Relaxed structures from a DFT study of interstitial O in amorphous In-Ga-Zn oxide (In:Ga:Zn = 4:2:3)

They can include metastable forms and reference structures, such as a clean host or a free molecule. Learned potentials proposed many of the starting structures, and made any amorphous part.

A periodic cell (Ga16In32O97Zn24), relaxed in r2SCAN:
169
Lattice="12.9333 0 0 0 12.9333 0 0 0 12.9333" pbc="T T T"
In 5.122 7.735 0.03
O 10.551 9.849 0.024
Zn 3.591 1.947 0.12
Zn 2.921 4.772 0.247
O 2.018 0.741 0.522
Zn 9.907 1.214 0.556
Ga 11.402 8.289 0.562
O 5.199 0.923 0.664
Zn 8.802 10.598 0.69
Ga 6.913 1.546 0.8
O 1.425 5.816 0.78
O 0.25 8.806 0.763
O 7.025 3.34 1.029
In 11.639 11.505 1.02
O 9.662 12.33 1.271
Zn 5.446 4.401 1.411
O 8.797 5.641 1.362
Zn 1.821 7.608 1.418
O 6.549 8.256 1.422
In 3.466 10.272 1.413
O 3.72 3.451 1.52
O 0.16 2.562 1.577
O 3.671 8.166 1.65
O 11.728 4.976 1.868
O 9.828 2.549 2.036
O 10.479 7.795 2.07
Zn 1.081 0.872 2.227
Ga 11.552 3.168 2.267
O 5.243 10.914 2.323
Zn 5.252 12.852 2.285
Ga 10.339 6.031 2.373
Zn 7.474 6.856 2.357
O 7.211 0.707 2.47
Zn 0.583 5.393 2.51
O 8.187 10.489 2.505
O 12.541 12.676 2.45
In 8.181 3.904 2.688
Ga 6.577 9.527 2.749
O 11.335 10.268 2.785
O 6.505 5.281 2.857
Zn 0.214 9.151 2.867
O 1.992 10.2 2.906
Ga 8.416 12.319 2.947
O 0.919 7.243 3.18
In 3.161 3.367 3.522
Zn 4.034 7.981 3.702
O 7.917 8.13 3.743
In 9.784 9.076 3.657
O 1.953 1.647 3.755
O 9.582 5.252 3.88
O 3.754 5.995 3.946
O 1.354 4.377 3.979
O 9.85 12.787 4.032
O 4.776 0.26 4.149
O 11.638 2.84 4.078
O 5.104 3.205 4.153
In 12.004 11.761 4.249
O 5.56 9.223 4.341
Zn 6.275 1.606 4.389
In 9.926 1.857 4.515
O 8.028 2.767 4.472
Zn 0.484 2.666 4.665
In 5.481 5.123 4.707
O 7.409 12.026 4.689
O 10.891 7.564 4.814
O 12.822 9.734 4.79
In 1.895 6.328 4.939
In 1.905 10.189 5.04
In 5.49 11.312 5.026
In 2.856 0.417 5.235
O 0.985 12.255 5.205
O 2.904 8.284 5.313
Zn 6.913 8.108 5.434
Ga 10.179 5.992 5.464
O 9.466 9.879 5.582
O 3.505 11.352 5.682
O 6.509 6.311 5.901
Ga 12.13 8.444 5.873
In 9.164 11.876 5.939
O 3.282 2.263 6.098
O 11.263 12.32 6.144
O 0.446 7.168 6.202
O 6.354 1.778 6.407
O 0.112 1.973 6.51
Zn 7.964 2.939 6.531
O 9.741 2.039 6.624
O 11.197 4.941 6.623
O 2.002 4.911 6.697
O 9.224 6.68 6.933
Ga 4.793 2.551 7.117
Zn 1.679 2.97 7.117
In 0.117 12.768 7.114
O 7.163 8.895 7.19
O 4.801 4.415 7.283
Zn 2.772 8.342 7.273
O 1.56 9.982 7.309
O 5.545 11.477 7.29
In 9.376 8.772 7.366
In 11.455 2.99 7.532
O 11.497 9.1 7.457
O 2.203 0.176 7.626
Zn 6.526 0.201 7.636
Zn 6.477 5.597 7.663
In 0.234 5.84 7.738
O 8.348 12.483 7.712
In 3.222 11.279 7.854
O 7.663 4.112 7.984
Ga 3.271 5.057 8.129
Ga 5.896 9.833 8.083
Zn 9.521 0.88 8.346
Ga 10.063 5.658 8.288
O 4.085 9.391 8.343
O 2.312 6.841 8.368
O 4.946 1.286 8.545
O 0.114 3.944 8.617
O 2.669 3.116 8.797
O 11.563 6.588 8.815
In 0.065 9.715 8.811
O 12.649 11.772 8.914
O 10.074 3.906 8.961
O 11.171 1.482 9.18
O 5.895 6.591 9.163
In 2.833 1.107 9.411
O 8.952 9.072 9.364
O 8.748 6.209 9.632
O 8.079 1.608 9.677
Ga 8.065 3.548 9.71
O 6.158 9.67 9.91
O 3.341 5.287 10.027
In 7.343 7.862 9.95
O 3.097 11.683 9.99
O 1.61 8.969 10.241
In 1.422 4.112 10.299
Ga 2.338 7.108 10.255
In 5.767 1.547 10.481
O 6.296 3.589 10.532
In 11.954 12.896 10.533
Zn 11.678 7.207 10.575
O 11.882 9.214 10.582
O 9.9 12.159 10.624
O 0.997 0.969 10.703
In 10.855 3.058 10.735
In 3.643 9.743 10.694
In 5.286 5.441 10.814
O 0.824 6.179 10.751
O 9.56 6.698 10.792
O 6.63 12.494 10.771
Ga 8.376 0.193 10.937
In 9.953 10.056 10.859
O 3.88 1.172 11.218
O 3.809 7.715 11.258
O 8.986 3.802 11.371
Ga 6.429 10.756 11.402
O 12.535 3.876 11.589
O 6.859 6.787 11.774
In 2.044 12.376 11.82
Zn 0.571 9.684 11.892
O 8.083 10.249 11.938
O 11.339 1.428 12.121
O 2.246 3.335 12.064
O 12.805 11.645 12.143
In 8.565 5.595 12.265
O 5.061 9.985 12.365
O 8.206 1.094 12.521
In 0.513 2.154 12.527
Zn 12.863 5.589 12.515
O 11.366 6.798 12.467
O 2.428 10.47 12.546
O 4.704 5.568 12.895

A periodic cell (Ga16In32O97Zn24), relaxed in HSE06:
169
Lattice="12.9333 0 0 0 12.9333 0 0 0 12.9333" pbc="T T T"
In 5.114 7.746 0.008
O 10.549 9.853 0.028
Zn 3.592 1.933 0.104
Zn 2.924 4.774 0.23
O 2.009 0.743 0.504
Zn 9.902 1.217 0.548
Ga 11.393 8.294 0.576
O 5.192 0.929 0.693
Zn 8.809 10.633 0.693
Ga 6.904 1.533 0.811
O 1.42 5.806 0.776
O 0.237 8.818 0.786
O 7.027 3.324 1.039
In 11.635 11.483 1.046
O 8.796 5.642 1.349
O 9.692 12.34 1.292
Zn 5.453 4.404 1.38
Zn 1.812 7.593 1.416
O 6.518 8.248 1.42
In 3.428 10.259 1.435
O 3.724 3.462 1.509
O 0.118 2.521 1.558
O 3.658 8.172 1.626
O 11.726 4.974 1.902
O 9.821 2.57 2.018
O 10.468 7.789 2.074
Zn 1.069 0.864 2.213
Ga 11.54 3.169 2.266
O 5.222 10.898 2.253
Zn 5.259 12.825 2.291
Ga 10.331 6.027 2.369
Zn 7.47 6.862 2.35
O 7.206 0.693 2.48
Zn 0.587 5.397 2.514
O 8.163 10.503 2.493
O 12.596 12.593 2.469
In 8.184 3.905 2.68
Ga 6.556 9.541 2.724
O 6.51 5.274 2.842
O 11.322 10.253 2.82
Zn 0.228 9.14 2.896
O 2.013 10.173 2.956
Ga 8.407 12.314 2.973
O 0.936 7.234 3.191
In 3.151 3.341 3.489
O 1.958 1.632 3.746
Zn 4.008 8.015 3.711
O 7.908 8.145 3.733
In 9.776 9.064 3.671
O 9.567 5.267 3.876
O 1.378 4.367 3.974
O 3.752 6.039 3.95
O 9.839 12.799 4.048
O 11.636 2.806 4.064
O 4.78 0.236 4.16
O 5.067 3.22 4.174
O 5.551 9.258 4.324
In 12.021 11.735 4.268
Zn 6.259 1.621 4.384
In 9.923 1.859 4.526
O 8.038 2.769 4.456
Zn 0.484 2.661 4.66
In 5.465 5.144 4.665
O 7.414 11.995 4.703
O 10.886 7.564 4.818
O 12.84 9.724 4.815
In 1.905 6.323 4.951
In 1.912 10.189 5.083
In 5.496 11.316 5.066
In 2.859 0.405 5.228
O 0.998 12.251 5.233
O 2.895 8.289 5.348
Zn 6.899 8.113 5.424
Ga 10.169 5.996 5.464
O 9.489 9.877 5.594
O 3.507 11.359 5.714
O 6.462 6.318 5.884
Ga 12.135 8.425 5.878
In 9.18 11.866 5.936
O 3.272 2.221 6.118
O 11.279 12.309 6.135
O 0.421 7.118 6.184
O 6.358 1.777 6.396
O 0.111 1.98 6.512
Zn 7.969 2.932 6.525
O 9.758 2.05 6.622
O 11.156 4.932 6.626
O 2.022 4.914 6.705
O 9.229 6.694 6.937
Ga 4.791 2.533 7.105
Zn 1.683 2.968 7.133
In 0.119 12.784 7.12
O 7.172 8.917 7.169
O 4.805 4.385 7.3
Zn 2.797 8.361 7.308
O 1.568 9.986 7.344
O 5.554 11.475 7.292
In 9.384 8.773 7.37
In 11.463 3.002 7.537
O 11.511 9.076 7.464
Zn 6.539 0.197 7.626
Zn 6.471 5.579 7.64
O 2.188 0.17 7.679
O 8.37 12.497 7.69
In 0.266 5.86 7.77
In 3.213 11.292 7.885
O 7.689 4.119 7.97
Ga 3.281 5.035 8.13
Ga 5.911 9.837 8.085
Zn 9.53 0.895 8.345
Ga 10.077 5.648 8.271
O 2.306 6.845 8.37
O 4.096 9.428 8.387
O 4.953 1.28 8.532
O 0.131 3.956 8.597
O 2.661 3.105 8.817
O 11.574 6.565 8.823
In 0.05 9.738 8.816
O 12.629 11.787 8.909
O 10.086 3.903 8.967
O 11.185 1.495 9.179
O 5.924 6.583 9.153
In 2.839 1.107 9.439
O 8.999 9.028 9.377
O 8.778 6.198 9.641
O 8.085 1.617 9.68
Ga 8.084 3.559 9.696
In 7.364 7.842 9.935
O 6.258 9.665 9.877
O 3.369 5.288 10.008
O 3.069 11.691 10.029
Ga 2.345 7.106 10.247
In 1.429 4.109 10.292
O 1.583 8.972 10.255
In 5.788 1.574 10.438
O 6.32 3.606 10.517
In 11.946 12.909 10.531
Zn 11.584 7.254 10.56
O 11.854 9.245 10.571
O 9.896 12.178 10.603
O 0.993 0.961 10.718
In 10.857 3.061 10.734
O 0.863 6.148 10.735
In 3.593 9.756 10.726
O 6.623 12.509 10.745
In 5.302 5.442 10.792
O 9.546 6.654 10.793
Ga 8.365 0.195 10.938
In 9.937 10.089 10.858
O 3.926 1.233 11.196
O 3.792 7.729 11.252
O 8.994 3.803 11.365
Ga 6.433 10.762 11.359
O 12.536 3.873 11.571
O 6.867 6.782 11.759
In 1.98 12.356 11.837
Zn 0.537 9.675 11.899
O 8.094 10.328 11.934
O 11.334 1.437 12.104
O 2.231 3.338 12.057
O 12.782 11.645 12.151
In 8.539 5.573 12.263
O 5.069 9.97 12.296
O 8.192 1.068 12.533
In 0.508 2.166 12.516
Zn 12.88 5.61 12.47
O 11.394 6.826 12.46
O 2.418 10.478 12.574
O 4.71 5.576 12.866

A periodic cell (Ga16In32O97Zn24, charge -1, net moment 1 μB), relaxed in r2SCAN:
169
Lattice="12.9333 0 0 0 12.9333 0 0 0 12.9333" pbc="T T T"
O 4.665 5.616 0.029
O 10.567 9.778 0.017
Zn 3.635 1.935 0.125
In 5.163 7.801 0.128
Zn 2.9 4.756 0.272
O 2.017 0.74 0.53
Ga 11.39 8.206 0.482
Zn 8.369 9.328 0.581
O 0.254 8.637 0.696
O 9.698 12.514 0.68
Ga 6.82 1.511 0.844
O 1.421 5.825 0.827
O 5.095 0.91 0.906
In 11.55 11.517 0.912
O 6.908 3.299 1.061
O 8.826 5.715 1.328
Zn 5.403 4.425 1.444
Zn 1.879 7.599 1.47
O 6.686 8.514 1.465
In 3.521 10.294 1.51
O 0.193 2.606 1.572
O 3.671 3.493 1.58
O 9.805 2.781 1.714
O 3.72 8.174 1.714
O 11.737 5.004 1.92
O 10.54 7.768 2.051
O 7.321 0.391 2.236
Zn 1.069 0.905 2.246
Ga 11.527 3.148 2.187
Zn 7.488 6.965 2.33
O 8.468 10.373 2.272
Ga 8.754 12.223 2.283
O 12.53 12.669 2.347
Ga 10.322 6.019 2.449
O 5.244 10.91 2.492
Zn 5.371 12.824 2.491
In 8.166 3.978 2.567
Zn 0.565 5.44 2.582
O 11.413 10.282 2.723
O 6.49 5.406 2.825
Zn 0.225 9.155 2.856
O 1.984 10.196 2.94
Ga 6.784 9.751 3.055
O 0.949 7.271 3.239
In 3.096 3.448 3.572
In 9.881 9.083 3.64
O 1.938 1.673 3.798
Zn 4.044 7.963 3.781
O 7.971 8.197 3.797
O 9.736 12.681 3.806
O 11.54 2.596 3.939
O 9.527 5.25 3.924
O 3.68 5.978 4.036
O 7.909 2.63 4.111
O 1.27 4.406 4.077
O 5.04 3.324 4.189
In 12.028 11.796 4.179
O 4.916 0.311 4.364
In 9.739 1.766 4.426
O 5.512 9.117 4.401
Zn 6.207 1.805 4.528
O 7.35 11.208 4.543
Zn 0.366 2.693 4.65
In 5.514 5.216 4.694
O 10.946 7.49 4.809
O 12.809 9.725 4.813
In 1.85 6.352 5.068
In 1.884 10.2 5.089
In 5.434 11.247 5.167
O 0.986 12.269 5.22
In 2.863 0.463 5.297
O 2.875 8.3 5.374
Ga 10.239 5.92 5.508
Zn 6.919 8.157 5.481
O 9.73 9.857 5.592
O 3.472 11.387 5.738
In 9.088 11.806 5.754
Ga 12.134 8.422 5.898
O 6.381 6.416 5.992
O 11.21 12.446 5.988
O 3.312 2.305 6.15
O 11.406 4.757 6.353
O 0.433 7.157 6.376
O 6.4 1.914 6.507
O 0.118 1.99 6.493
O 9.614 2.063 6.46
O 1.863 4.884 6.88
O 9.314 6.668 6.973
In 0.065 12.801 7.097
Ga 4.793 2.586 7.222
Zn 8.009 2.767 7.218
Zn 1.693 2.886 7.183
O 7.253 9.008 7.189
Zn 2.913 8.42 7.326
In 11.3 2.845 7.37
O 4.79 4.441 7.417
In 9.432 8.789 7.373
O 1.643 10.013 7.355
O 5.534 11.504 7.399
O 11.559 9.03 7.527
O 8.335 12.462 7.557
O 2.207 0.236 7.715
Zn 6.532 0.241 7.698
In 12.879 5.611 7.674
Zn 6.383 5.69 7.751
In 3.251 11.357 7.943
O 7.814 4.466 8.078
Ga 3.252 5.102 8.201
Ga 5.998 9.863 8.192
O 2.642 6.907 8.402
Ga 9.681 5.667 8.508
O 4.165 9.491 8.496
O 5.003 1.308 8.605
Zn 9.36 0.528 8.84
O 12.846 3.792 8.836
In 0.131 9.728 8.812
O 2.643 3.118 8.855
O 10.051 3.86 8.851
O 11.376 6.381 8.898
O 12.635 11.761 8.87
O 11.148 1.355 9.016
O 7.978 1.912 9.297
O 5.925 6.666 9.316
O 9.11 8.884 9.401
In 3.004 1.141 9.567
Ga 8.181 3.784 9.871
O 6.405 9.639 9.972
O 3.355 5.28 10.144
O 8.694 5.946 10.083
O 3.132 11.756 10.118
In 7.485 7.768 10.163
O 1.662 8.996 10.244
In 1.475 4.134 10.346
Ga 2.449 7.128 10.258
In 11.239 3.166 10.388
Zn 11.996 7.213 10.449
In 6.158 1.568 10.512
In 11.977 12.912 10.493
O 11.957 9.163 10.587
O 9.918 12.118 10.593
O 1.065 0.955 10.73
O 6.475 3.704 10.695
O 0.853 6.267 10.719
In 3.646 9.775 10.774
O 6.851 12.505 10.797
In 5.331 5.436 10.918
In 9.979 9.946 10.915
O 4.211 1.388 11.249
O 3.803 7.766 11.374
Ga 6.42 10.838 11.375
O 9.415 3.81 11.508
O 12.655 3.956 11.667
O 11.392 1.564 11.897
Zn 0.607 9.617 11.913
In 1.953 12.312 11.9
Ga 8.614 12.516 11.922
O 6.789 6.8 12.006
O 2.297 3.3 12.092
O 8.754 8.01 12.085
O 8.115 10.688 12.123
O 12.799 11.6 12.089
In 9.136 5.872 12.171
O 7.996 1.299 12.336
O 11.242 6.704 12.297
O 5.105 10.033 12.377
In 0.534 2.154 12.531
Zn 12.874 5.628 12.576
O 2.435 10.433 12.646
Zn 9.67 2.254 12.789

A periodic cell (Ga16In32O97Zn24, charge -1, net moment 1 μB), relaxed in HSE06:
169
Lattice="12.9333 0 0 0 12.9333 0 0 0 12.9333" pbc="T T T"
O 10.563 9.76 0.005
Zn 3.636 1.923 0.116
In 5.161 7.821 0.101
Zn 2.911 4.764 0.257
O 2.01 0.744 0.521
Ga 11.385 8.199 0.495
Zn 8.347 9.348 0.584
O 0.245 8.637 0.698
O 9.702 12.481 0.698
Ga 6.826 1.506 0.843
O 1.419 5.816 0.826
O 5.103 0.922 0.909
In 11.539 11.489 0.927
O 6.916 3.291 1.064
O 8.833 5.708 1.319
Zn 5.417 4.436 1.396
Zn 1.877 7.588 1.462
O 6.67 8.515 1.466
In 3.495 10.288 1.533
O 0.16 2.572 1.554
O 3.683 3.509 1.574
O 9.806 2.805 1.701
O 3.714 8.185 1.688
O 11.74 4.996 1.958
O 10.54 7.758 2.062
O 7.321 0.377 2.223
Zn 1.049 0.893 2.234
Ga 11.519 3.147 2.193
Zn 7.486 6.965 2.317
O 8.457 10.371 2.283
Ga 8.751 12.218 2.299
Ga 10.317 6.01 2.449
O 12.548 12.609 2.357
O 5.225 10.901 2.473
Zn 5.382 12.811 2.48
In 8.166 3.975 2.56
Zn 0.572 5.442 2.586
O 11.399 10.264 2.747
O 6.494 5.397 2.809
Zn 0.23 9.146 2.879
O 1.992 10.184 2.972
Ga 6.775 9.748 3.056
O 0.961 7.267 3.242
In 3.088 3.42 3.537
In 9.87 9.068 3.654
O 1.936 1.663 3.791
Zn 4.025 7.997 3.784
O 7.963 8.196 3.791
O 9.715 12.695 3.825
O 11.535 2.57 3.933
O 9.52 5.26 3.927
O 3.68 6.027 4.039
O 7.91 2.623 4.09
O 1.298 4.4 4.075
O 4.995 3.343 4.234
In 12.041 11.775 4.19
O 4.912 0.311 4.354
In 9.732 1.771 4.437
O 5.507 9.134 4.405
Zn 6.189 1.833 4.54
O 7.339 11.208 4.545
Zn 0.362 2.692 4.651
In 5.497 5.239 4.65
O 10.941 7.496 4.823
O 12.822 9.723 4.832
In 1.86 6.359 5.067
In 1.888 10.207 5.114
In 5.431 11.257 5.163
O 0.996 12.27 5.234
In 2.866 0.459 5.285
O 2.863 8.314 5.394
Ga 10.238 5.921 5.51
Zn 6.909 8.149 5.482
O 9.714 9.845 5.604
O 3.474 11.399 5.747
In 9.09 11.79 5.745
Ga 12.141 8.414 5.904
O 6.367 6.397 5.973
O 11.223 12.42 5.98
O 3.303 2.261 6.184
O 11.401 4.751 6.348
O 0.426 7.129 6.358
O 6.396 1.925 6.515
O 0.114 1.992 6.501
O 9.624 2.089 6.455
O 1.867 4.887 6.899
O 9.327 6.666 6.983
In 0.067 12.805 7.094
Ga 4.784 2.577 7.235
Zn 8.011 2.768 7.23
Zn 1.695 2.884 7.203
O 7.263 8.996 7.189
Zn 2.923 8.44 7.346
In 11.303 2.848 7.375
In 9.442 8.778 7.384
O 1.647 10.025 7.375
O 5.545 11.5 7.378
O 4.781 4.421 7.455
O 11.57 9.025 7.529
O 8.349 12.484 7.527
Zn 6.533 0.238 7.678
In 12.871 5.597 7.658
Zn 6.38 5.67 7.736
O 2.194 0.221 7.753
In 3.249 11.367 7.955
O 7.829 4.47 8.091
Ga 3.252 5.112 8.209
Ga 6.009 9.868 8.178
O 2.66 6.918 8.406
Ga 9.69 5.664 8.518
O 4.176 9.524 8.512
O 5.003 1.296 8.609
Zn 9.36 0.534 8.835
O 12.85 3.797 8.83
In 0.124 9.754 8.812
O 2.629 3.101 8.882
O 10.063 3.861 8.854
O 11.39 6.372 8.889
O 12.614 11.776 8.862
O 11.147 1.362 9.018
O 7.976 1.917 9.299
O 5.947 6.648 9.316
O 9.14 8.868 9.414
In 2.998 1.136 9.58
Ga 8.183 3.783 9.875
O 6.472 9.652 9.932
O 3.353 5.284 10.141
O 8.713 5.957 10.092
In 7.493 7.765 10.142
O 3.113 11.759 10.137
O 1.646 9.011 10.246
In 1.478 4.14 10.341
Ga 2.449 7.135 10.254
In 11.246 3.164 10.38
Zn 11.994 7.223 10.437
In 6.151 1.569 10.495
In 11.977 12.921 10.494
O 11.952 9.173 10.573
O 9.928 12.119 10.605
O 1.057 0.944 10.746
O 6.48 3.703 10.696
O 0.859 6.272 10.715
In 3.616 9.791 10.79
O 6.859 12.52 10.816
In 5.341 5.432 10.903
In 9.992 9.966 10.906
O 4.22 1.405 11.234
Ga 6.439 10.834 11.337
O 3.78 7.788 11.373
O 9.421 3.819 11.495
O 12.657 3.956 11.647
O 11.397 1.576 11.881
Zn 0.591 9.62 11.916
In 1.928 12.31 11.912
Ga 8.622 12.512 11.933
O 6.798 6.856 11.988
O 2.284 3.307 12.085
O 8.72 7.975 12.119
O 8.127 10.68 12.101
O 12.784 11.599 12.101
In 9.157 5.862 12.168
O 11.245 6.707 12.297
O 5.121 10.026 12.317
O 8.019 1.288 12.355
In 0.536 2.165 12.52
Zn 12.892 5.635 12.547
O 2.442 10.455 12.669
Zn 9.674 2.269 12.78
O 4.676 5.629 12.926

A periodic cell (Ga16In32O96Zn24), relaxed in r2SCAN:
168
Lattice="12.9333 0 0 0 12.9333 0 0 0 12.9333" pbc="T T T"
In 5.206 7.68 0.027
Zn 3.656 1.976 0.089
O 10.528 10.175 0.14
Zn 2.923 4.855 0.34
Ga 11.033 8.306 0.306
O 2.09 0.722 0.491
Zn 8.441 9.647 0.58
O 5.214 0.858 0.716
O 12.913 8.929 0.715
Ga 6.948 1.426 0.922
O 1.523 6.072 0.853
In 12.155 11.066 1.035
O 7.032 3.221 1.101
O 8.919 5.729 1.29
O 6.771 8.468 1.291
In 3.657 10.236 1.313
Zn 5.481 4.345 1.369
O 0.207 2.515 1.549
O 3.724 3.459 1.561
Zn 1.798 7.947 1.695
O 3.849 8.126 1.663
O 9.838 2.773 1.802
O 11.844 4.987 1.867
O 10.732 7.809 2.136
Zn 1.11 0.842 2.188
Ga 11.588 3.159 2.17
Zn 7.568 6.912 2.184
Ga 10.433 6.027 2.369
O 8.211 10.493 2.433
O 12.674 12.49 2.382
Zn 5.127 12.873 2.355
Zn 0.712 5.386 2.504
O 5.288 10.921 2.466
O 7.146 0.641 2.631
In 8.23 4.019 2.625
O 6.533 5.391 2.747
O 2.112 9.921 2.727
Ga 6.598 9.511 2.833
O 11.204 10.274 2.901
Zn 12.48 8.624 3.053
Ga 8.156 12.17 3.204
O 0.846 7.193 3.303
In 3.184 3.331 3.57
O 1.944 1.618 3.744
Zn 4.022 7.949 3.71
O 7.88 8.124 3.725
In 9.7 9.101 3.76
O 11.629 2.645 3.934
O 9.655 5.317 3.893
O 9.755 12.739 3.935
O 1.376 4.361 4.013
O 3.745 5.981 4.037
O 5.152 3.259 4.117
O 4.752 0.251 4.217
In 11.998 11.734 4.221
Zn 6.28 1.676 4.332
In 9.839 1.837 4.389
O 8.024 2.849 4.382
O 5.561 9.145 4.393
Zn 0.45 2.67 4.622
In 5.563 5.178 4.633
O 12.808 9.659 4.784
In 1.885 10.123 4.842
O 10.908 7.614 4.915
O 7.372 11.835 4.859
In 5.401 11.251 5.048
In 1.88 6.293 5.051
In 2.825 0.394 5.247
O 0.972 12.206 5.17
O 2.872 8.268 5.303
Ga 10.279 5.962 5.527
Zn 6.893 8.054 5.495
O 3.428 11.28 5.643
O 9.437 9.917 5.678
O 6.679 6.212 5.906
O 3.316 2.283 6.025
Ga 12.171 8.467 6.012
In 9.222 11.946 6.038
O 11.284 12.345 6.084
O 6.372 1.751 6.323
O 11.452 4.818 6.393
O 0.475 7.185 6.375
O 0.14 1.981 6.475
O 9.707 1.965 6.478
Zn 7.996 2.866 6.599
O 1.894 4.867 6.793
Ga 4.844 2.575 7.038
O 9.346 6.631 7.047
Zn 1.737 2.895 7.08
In 0.128 12.787 7.097
O 4.776 4.429 7.221
Zn 2.734 8.374 7.265
O 7.156 8.86 7.251
O 1.525 9.98 7.306
O 5.495 11.458 7.294
In 11.357 2.911 7.383
In 9.369 8.784 7.432
O 2.248 0.209 7.591
Zn 6.48 0.19 7.591
O 11.482 9.129 7.556
Zn 6.503 5.488 7.685
In 0.07 5.651 7.702
In 3.178 11.263 7.833
O 8.307 12.533 7.76
O 7.532 3.913 8.1
Ga 3.299 5.067 8.142
Ga 5.896 9.835 8.134
O 2.553 6.838 8.352
O 4.083 9.415 8.389
O 5.001 1.359 8.502
Ga 9.897 5.782 8.613
Zn 9.468 0.711 8.74
O 2.624 3.135 8.784
O 10.007 3.931 8.857
O 12.841 3.859 8.857
O 11.544 6.509 8.919
In 0.084 9.773 8.855
O 12.696 11.823 8.905
O 11.219 1.463 9.024
O 5.913 6.551 9.139
In 2.935 1.13 9.422
O 8.996 8.988 9.453
Ga 8.226 3.59 9.859
O 8.2 1.631 10.004
O 8.716 6.073 9.988
In 7.357 7.783 9.968
O 6.212 9.682 9.963
O 3.142 11.726 9.992
O 3.43 5.25 10.067
Ga 2.5 7.096 10.213
O 1.655 8.956 10.201
In 5.937 1.637 10.414
In 11.258 3.245 10.421
In 1.53 4.142 10.356
In 11.982 0.018 10.529
O 9.938 12.161 10.48
Zn 12.115 7.24 10.553
O 11.913 9.205 10.64
O 1.079 1.01 10.678
O 6.501 3.64 10.719
In 3.674 9.758 10.681
O 0.944 6.25 10.755
O 6.598 12.573 10.754
In 5.405 5.417 10.858
In 9.93 10.028 10.987
O 4.039 1.33 11.175
O 3.889 7.759 11.258
Ga 8.391 12.836 11.279
Ga 6.376 10.858 11.399
O 9.407 3.886 11.518
O 12.708 3.989 11.69
O 6.844 6.83 11.81
In 2.051 12.351 11.797
O 11.401 1.616 11.906
Zn 0.656 9.595 11.853
O 8.1 10.877 12.022
O 0 11.637 12.035
O 2.331 3.379 12.142
In 9.062 6.048 12.092
O 11.339 6.672 12.307
O 9.252 8.182 12.401
O 5.086 10.04 12.417
In 0.579 2.166 12.5
O 2.459 10.423 12.531
Zn 0.027 5.659 12.644
O 8.379 0.894 12.826
Zn 9.68 2.362 12.801
O 4.73 5.547 12.913
